Relaxed structures: Pnma GeS(100) on P42/n Ag4SiO4(101)

4 cells of GeS(100) on 1 of Ag4SiO4(101), with [010] along [010]; the film is strained by +2.7% and −0.8% in the plane and −0.4% along its normal. The learned potential PET-MAD placed the film on the substrate, for up to three pairs of terminations. DFT then relaxed up to 6 Å on each side of the interface, with the rest of the substrate held and the rest of the film rigid, and the same atoms of each slab alone.

The interface (48 Ag, 40 Ge, 48 O, 40 S and 12 Si atoms), relaxed in r2SCAN+rVV10:
188
Lattice="7.3961 0 0 0 8.7504 0 0 0 61.44" pbc="T T F"
O 0.759 3.264 6.516
Ag 1.616 1.443 6.7
Ag 5.052 5.008 6.75
O 2.464 8.317 6.871
O 4.976 0.315 7.371
Ag 4.138 2.467 7.463
Ag 0.98 6.978 7.451
O 7.091 5.389 7.777
Si 0.152 3.791 7.902
Si 3.741 8.165 7.905
O 4.182 6.602 8.04
O 6.176 2.993 8.335
Ag 2.92 4.978 8.605
Ag 6.529 0.443 8.783
O 1.25 3.72 9.13
O 3.211 8.69 9.389
Ag 2.342 1.916 9.499
Ag 6.147 6.161 9.604
Ag 5.088 3.384 10.146
O 0.452 0.692 10.433
Ag 1.316 7.492 10.544
O 2.425 5.73 10.892
Ag 4.534 0.236 11.008
Ag 0.804 4.439 11.432
O 4.966 6.502 11.366
O 6.903 2.802 11.792
Si 0 1.245 11.904
Si 3.698 5.62 11.904
O 4.191 4.064 12.016
O 6.14 0.334 12.424
Ag 2.895 2.44 12.428
Ag 6.593 6.607 12.759
O 1.256 1.167 12.95
Ag 2.408 8.172 13.286
O 3.205 6.187 13.358
Ag 6.106 3.588 13.616
Ag 4.989 0.779 14.144
O 0.493 6.93 14.402
Ag 1.29 4.945 14.474
O 2.442 3.2 14.81
Ag 4.501 6.51 15.002
Ag 0.803 1.926 15.332
O 4.954 4.033 15.337
O 6.903 0.303 15.744
Si 3.698 3.121 15.856
Si 0 7.497 15.856
O 4.191 1.565 15.968
O 6.14 6.585 16.376
Ag 2.895 8.692 16.381
Ag 6.593 4.108 16.711
O 1.256 7.418 16.903
Ag 2.408 5.673 17.238
O 3.205 3.688 17.311
Ag 6.106 1.089 17.569
Ag 4.989 7.03 18.096
Ag 1.29 2.446 18.427
O 0.493 4.431 18.354
O 2.442 0.701 18.762
Ag 4.501 4.011 18.954
O 4.954 1.534 19.289
Ag 0.803 8.178 19.284
O 6.903 6.555 19.697
Si 3.698 0.623 19.809
Si 0 4.998 19.809
O 4.191 7.816 19.921
O 6.14 4.086 20.329
Ag 2.895 6.193 20.333
Ag 6.593 1.609 20.663
O 1.256 4.919 20.855
Ag 2.408 3.174 21.191
O 3.205 1.189 21.263
Ag 6.106 7.341 21.521
Ag 4.989 4.531 22.049
O 0.493 1.933 22.307
Ag 1.29 8.698 22.379
O 2.442 6.953 22.715
Ag 4.501 1.512 22.907
Ag 0.803 5.679 23.237
O 4.954 7.786 23.241
O 6.903 4.056 23.649
Si 0 2.499 23.761
Si 3.698 6.874 23.761
O 4.191 5.317 23.873
O 6.13 1.609 24.284
Ag 2.908 3.668 24.259
Ag 6.581 7.869 24.607
O 1.259 2.405 24.8
Ag 2.405 0.653 25.135
O 3.238 7.436 25.232
Ag 6.085 4.81 25.461
Ag 4.932 1.946 26.054
O 0.482 8.186 26.228
Ag 1.314 6.196 26.289
O 2.463 4.415 26.619
Ag 4.559 7.739 26.906
Ag 0.698 3.229 27.088
O 4.968 5.297 27.161
O 6.794 1.547 27.547
Si 7.334 0.013 27.675
Si 3.721 4.397 27.654
O 4.215 2.862 27.956
Ag 2.796 1.344 28.189
O 6.189 7.794 28.302
Ag 6.843 5.557 28.526
O 1.248 0.03 28.67
Ag 2.306 6.973 28.963
O 3.214 5.036 29.089
Ag 6.32 2.816 29.35
Ge 3.411 4.172 30.78
Ge 7.024 4.407 31.134
Ge 7.181 8.448 31.134
Ge 3.403 8.568 31.095
S 5.295 1.298 31.337
S 1.599 1.392 31.412
S 1.527 5.72 31.433
S 5.244 5.874 31.385
S 7.079 3.567 33.324
S 3.4 7.936 33.428
S 7.121 7.921 33.537
S 3.43 3.54 33.586
Ge 1.619 2.005 33.749
Ge 5.218 2.008 33.741
Ge 1.552 6.355 33.828
Ge 5.244 6.353 33.767
Ge 3.416 0.833 36.394
Ge 7.114 0.833 36.394
Ge 3.416 5.208 36.394
Ge 7.114 5.208 36.394
S 1.563 3.626 36.676
S 5.261 3.626 36.676
S 1.563 8.001 36.676
S 5.261 8.001 36.676
S 3.418 1.437 38.746
S 7.116 1.437 38.746
S 3.418 5.812 38.746
S 7.116 5.812 38.746
Ge 1.565 3.023 39.027
Ge 5.263 3.023 39.027
Ge 1.565 7.398 39.027
Ge 5.263 7.398 39.027
Ge 3.412 4.089 41.63
Ge 7.11 4.089 41.63
Ge 3.412 8.464 41.63
Ge 7.11 8.464 41.63
S 1.567 1.294 41.924
S 5.265 1.294 41.924
S 1.567 5.67 41.924
S 5.265 5.67 41.924
S 3.421 3.482 43.974
S 7.119 3.482 43.974
S 3.421 7.857 43.974
S 7.119 7.857 43.974
Ge 1.575 1.899 44.269
Ge 5.273 1.899 44.269
Ge 1.575 6.274 44.269
Ge 5.273 6.274 44.269
Ge 3.416 0.833 46.875
Ge 7.114 0.833 46.875
Ge 3.416 5.208 46.875
Ge 7.114 5.208 46.875
S 1.563 3.626 47.157
S 5.261 3.626 47.157
S 1.563 8.001 47.157
S 5.261 8.001 47.157
S 3.418 1.437 49.227
S 7.116 1.437 49.227
S 3.418 5.812 49.227
S 7.116 5.812 49.227
Ge 1.565 3.023 49.508
Ge 5.263 3.023 49.508
Ge 1.565 7.398 49.508
Ge 5.263 7.398 49.508
Ge 3.412 4.033 52.22
Ge 7.11 4.033 52.22
Ge 3.412 8.409 52.22
Ge 7.11 8.409 52.22
S 1.566 1.243 52.513
S 5.264 1.243 52.513
S 1.566 5.618 52.513
S 5.264 5.618 52.513
S 3.415 3.414 54.541
S 7.113 3.414 54.541
S 3.415 7.79 54.541
S 7.113 7.79 54.541
Ge 1.565 1.827 54.839
Ge 5.263 1.827 54.839
Ge 1.565 6.202 54.839
Ge 5.263 6.202 54.839

The strained slab of Pnma GeS(100) alone (40 Ge and 40 S atoms), relaxed in r2SCAN+rVV10:
80
Lattice="7.3961 0 0 0 8.7504 0 0 0 38.4" pbc="T T F"
Ge 3.412 4.066 7.345
Ge 7.111 4.067 7.345
Ge 3.412 8.441 7.344
Ge 7.111 8.441 7.344
S 1.563 1.28 7.619
S 5.261 1.28 7.62
S 1.563 5.656 7.619
S 5.261 5.656 7.619
S 3.414 3.48 9.67
S 7.111 3.48 9.67
S 3.413 7.855 9.669
S 7.111 7.855 9.669
Ge 1.565 1.889 9.953
Ge 5.262 1.888 9.954
Ge 1.564 6.264 9.952
Ge 5.262 6.263 9.953
Ge 3.416 0.864 12.642
Ge 7.114 0.864 12.642
Ge 3.416 5.239 12.642
Ge 7.114 5.239 12.642
S 1.563 3.656 12.924
S 5.261 3.656 12.924
S 1.563 8.032 12.924
S 5.261 8.032 12.924
S 3.417 1.468 14.994
S 7.115 1.468 14.994
S 3.417 5.843 14.994
S 7.115 5.843 14.994
Ge 1.564 3.053 15.276
Ge 5.263 3.053 15.276
Ge 1.564 7.429 15.276
Ge 5.263 7.429 15.276
Ge 3.412 4.12 17.878
Ge 7.11 4.12 17.878
Ge 3.412 8.495 17.878
Ge 7.11 8.495 17.878
S 1.566 1.325 18.172
S 5.264 1.325 18.172
S 1.566 5.7 18.172
S 5.264 5.7 18.172
S 3.421 3.513 20.223
S 7.119 3.513 20.223
S 3.421 7.888 20.223
S 7.119 7.888 20.223
Ge 1.574 1.93 20.518
Ge 5.272 1.93 20.518
Ge 1.574 6.305 20.518
Ge 5.272 6.305 20.518
Ge 3.416 0.864 23.124
Ge 7.114 0.864 23.124
Ge 3.416 5.239 23.124
Ge 7.114 5.239 23.124
S 1.563 3.656 23.406
S 5.261 3.656 23.406
S 1.563 8.032 23.406
S 5.261 8.032 23.406
S 3.417 1.468 25.476
S 7.115 1.468 25.476
S 3.417 5.843 25.476
S 7.115 5.843 25.476
Ge 1.564 3.053 25.757
Ge 5.263 3.053 25.757
Ge 1.564 7.429 25.757
Ge 5.263 7.429 25.757
Ge 3.412 4.064 28.468
Ge 7.11 4.064 28.468
Ge 3.412 8.439 28.468
Ge 7.11 8.439 28.468
S 1.566 1.274 28.761
S 5.264 1.274 28.761
S 1.566 5.649 28.761
S 5.264 5.649 28.761
S 3.414 3.445 30.789
S 7.112 3.445 30.789
S 3.414 7.82 30.789
S 7.112 7.82 30.789
Ge 1.565 1.857 31.088
Ge 5.263 1.857 31.088
Ge 1.565 6.232 31.088
Ge 5.263 6.232 31.088

The interface (48 Ag, 40 Ge, 48 O, 40 S and 12 Si atoms), relaxed in r2SCAN+rVV10:
188
Lattice="7.3961 0 0 0 8.7504 0 0 0 64" pbc="T T F"
Ag 6.712 8.604 7.622
O 0.667 3.166 7.773
Ag 1.577 1.387 7.957
O 2.452 8.267 8.117
O 4.871 0.406 8.633
Ag 1.083 6.804 8.606
Ag 4.123 2.648 8.788
O 7.098 5.382 9.029
Si 0.122 3.794 9.155
Si 3.706 8.124 9.191
O 4.222 6.611 9.278
O 6.191 2.985 9.684
Ag 2.97 5.006 9.832
Ag 6.347 0.577 10.25
O 1.305 3.734 10.329
Ag 2.32 1.918 10.738
O 3.192 8.706 10.653
Ag 6.059 6.109 10.799
Ag 5.09 3.403 11.46
O 0.46 0.684 11.739
Ag 1.295 7.472 11.85
O 2.426 5.729 12.188
Ag 4.45 0.204 12.369
O 4.973 6.487 12.644
Ag 0.807 4.42 12.662
O 6.903 2.802 13.09
Si 0 1.245 13.202
Si 3.698 5.62 13.202
O 4.191 4.064 13.314
O 6.14 0.334 13.722
Ag 2.895 2.44 13.726
Ag 6.593 6.607 14.057
O 1.256 1.167 14.248
Ag 2.408 8.172 14.584
O 3.205 6.187 14.656
Ag 6.106 3.588 14.914
Ag 4.989 0.779 15.442
O 0.493 6.93 15.7
Ag 1.29 4.945 15.772
O 2.442 3.2 16.108
Ag 4.501 6.51 16.3
Ag 0.803 1.926 16.63
O 4.954 4.033 16.634
O 6.903 0.303 17.042
Si 3.698 3.121 17.154
Si 0 7.497 17.154
O 4.191 1.565 17.266
O 6.14 6.585 17.674
Ag 2.895 8.692 17.679
Ag 6.593 4.108 18.009
O 1.256 7.418 18.201
Ag 2.408 5.673 18.536
O 3.205 3.688 18.609
Ag 6.106 1.089 18.867
Ag 4.989 7.03 19.395
Ag 1.29 2.446 19.725
O 0.493 4.431 19.652
O 2.442 0.701 20.06
Ag 4.501 4.011 20.252
O 4.954 1.534 20.587
Ag 0.803 8.178 20.582
O 6.903 6.555 20.995
Si 3.698 0.623 21.107
Si 0 4.998 21.107
O 4.191 7.816 21.219
O 6.14 4.086 21.627
Ag 2.895 6.193 21.631
Ag 6.593 1.609 21.962
O 1.256 4.919 22.153
Ag 2.408 3.174 22.489
O 3.205 1.189 22.561
Ag 6.106 7.341 22.819
Ag 4.989 4.531 23.347
O 0.493 1.933 23.605
Ag 1.29 8.698 23.677
O 2.442 6.953 24.013
Ag 4.501 1.512 24.204
Ag 0.803 5.679 24.535
O 4.954 7.786 24.539
O 6.903 4.056 24.947
Si 0 2.499 25.059
Si 3.698 6.874 25.059
O 4.191 5.317 25.171
O 6.126 1.617 25.595
Ag 2.9 3.697 25.6
Ag 6.625 7.895 25.871
O 1.265 2.42 26.092
Ag 2.456 0.694 26.438
O 3.218 7.435 26.516
Ag 6.091 4.797 26.78
Ag 5.022 2.009 27.422
Ag 1.288 6.176 27.521
O 0.551 8.207 27.494
O 2.437 4.447 28.032
Ag 4.62 7.686 28.081
Ag 0.779 3.141 28.477
O 4.998 5.263 28.52
Si 0.013 0.052 28.935
O 6.852 1.555 28.865
Si 3.735 4.377 29.029
O 4.182 2.842 29.27
Ag 2.868 1.269 29.541
O 6.271 7.735 29.473
Ag 6.922 5.402 29.796
O 1.269 8.744 29.995
Ag 2.265 6.922 30.123
O 3.282 5.085 30.467
Ag 4.765 8.2 30.953
Ge 3.468 4.634 32.311
Ge 7.244 4.973 32.413
Ge 7.162 0.514 32.547
Ge 3.538 0.711 32.66
S 1.664 2.095 32.809
S 5.336 6.335 32.776
S 1.678 6.421 32.813
S 5.344 2.208 32.946
S 7.234 4.29 34.737
S 3.507 8.618 34.851
S 7.192 8.593 34.87
Ge 5.35 6.998 35.124
S 3.49 4.274 35.154
Ge 1.644 7.001 35.158
Ge 1.692 2.74 35.253
Ge 5.344 2.778 35.305
Ge 3.511 1.544 37.854
Ge 7.209 1.544 37.854
Ge 3.511 5.919 37.854
Ge 7.209 5.919 37.854
S 1.658 4.337 38.136
S 5.356 4.337 38.136
S 1.658 8.712 38.136
S 5.356 8.712 38.136
S 3.513 2.148 40.206
S 7.21 2.148 40.206
S 3.513 6.523 40.206
S 7.21 6.523 40.206
Ge 1.659 3.734 40.488
Ge 5.357 3.734 40.488
Ge 1.659 8.109 40.488
Ge 5.357 8.109 40.488
Ge 3.507 0.424 43.09
Ge 7.205 0.424 43.09
Ge 3.507 4.8 43.09
Ge 7.205 4.8 43.09
S 1.661 2.005 43.384
S 5.359 2.005 43.384
S 1.661 6.38 43.384
S 5.359 6.38 43.384
S 3.516 4.193 45.435
S 7.214 4.193 45.435
S 3.516 8.569 45.435
S 7.214 8.569 45.435
Ge 1.669 2.61 45.73
Ge 5.367 2.61 45.73
Ge 1.669 6.985 45.73
Ge 5.367 6.985 45.73
Ge 3.511 1.544 48.336
Ge 7.209 1.544 48.336
Ge 3.511 5.919 48.336
Ge 7.209 5.919 48.336
S 1.658 4.337 48.618
S 5.356 4.337 48.618
S 1.658 8.712 48.618
S 5.356 8.712 48.618
S 3.513 2.148 50.688
S 7.21 2.148 50.688
S 3.513 6.523 50.688
S 7.21 6.523 50.688
Ge 1.659 3.734 50.969
Ge 5.357 3.734 50.969
Ge 1.659 8.109 50.969
Ge 5.357 8.109 50.969
Ge 3.506 0.369 53.681
Ge 7.205 0.369 53.681
Ge 3.506 4.744 53.681
Ge 7.205 4.744 53.681
S 1.661 1.954 53.973
S 5.359 1.954 53.973
S 1.661 6.329 53.973
S 5.359 6.329 53.973
S 3.509 4.125 56.001
S 7.207 4.125 56.001
S 3.509 8.501 56.001
S 7.207 8.501 56.001
Ge 1.66 2.538 56.3
Ge 5.358 2.538 56.3
Ge 1.66 6.913 56.3
Ge 5.358 6.913 56.3
